Relaxed surfaces of Ba3Te2Sc2O12 (P-6m2)

Miller indices refer to the conventional cell with roughly a = 5.8 Å, c = 9.9 Å. A slab's termination, or an adsorbate's site, needn't be the most stable one. Unless it was free, the lattice is the bulk crystal's, which may come from another functional.

A (10-11) slab (9 Ba, 36 O, 6 Sc and 6 Te atoms), relaxed in r2SCAN with the first 19 atoms held:
57
Lattice="5.9371 0 0 2.9686 10.9292 0 0 0 28.7085" pbc="T T F"
O 1.362 1.4 12.437
O 4.575 1.4 12.437
Sc 2.969 10.759 12.491
Ba 2.969 3.677 12.6
O 5.937 4.034 12.624
O 4.58 9.393 12.817
O 7.294 9.393 12.817
O 4.676 6.555 13.017
O 7.198 6.555 13.017
Te 5.937 8.099 13.015
Sc 5.937 2.23 13.771
O 5.937 0.29 14.519
Ba 2.969 0.224 14.643
O 5.937 8.287 14.891
O 1.612 2.721 15.087
O 4.325 2.721 15.087
Ba 2.969 8.506 15.174
O 2.969 5.164 15.627
Te 2.969 3.277 16.271
Sc 2.969 2.226 8.016
O 1.65 3.746 8.055
O 4.287 3.746 8.055
O 2.969 6.477 8.068
O 1.336 0.81 8.266
O 4.602 0.81 8.266
Ba 5.937 7.112 8.301
O 4.355 9.149 8.435
O 7.52 9.149 8.435
Te 2.969 10.378 8.573
Sc 2.969 4.865 9.122
Ba 5.937 2.709 9.866
O 2.969 2.593 9.984
O 2.969 10.653 10.426
Ba 5.937 10.833 10.522
O 4.555 5.157 10.585
O 7.319 5.157 10.585
O 5.937 7.599 11.082
Te 5.937 5.674 11.723
Ba 5.937 1.213 17.038
Sc 5.937 8.375 17.04
O 4.551 9.937 17.086
O 7.323 9.937 17.086
O 2.969 1.648 17.213
O 4.342 7.003 17.259
O 7.532 7.003 17.259
Te 2.969 5.747 17.516
O 1.705 4.176 17.564
O 4.232 4.176 17.564
Sc 5.937 10.705 18.488
Ba 2.969 8.829 19.044
O 5.937 8.767 19.07
Ba 5.937 5.361 19.213
O 2.969 5.989 19.367
O 1.339 0.433 19.708
O 4.598 0.433 19.708
O 5.937 2.957 20.079
Te 5.937 1.25 20.728
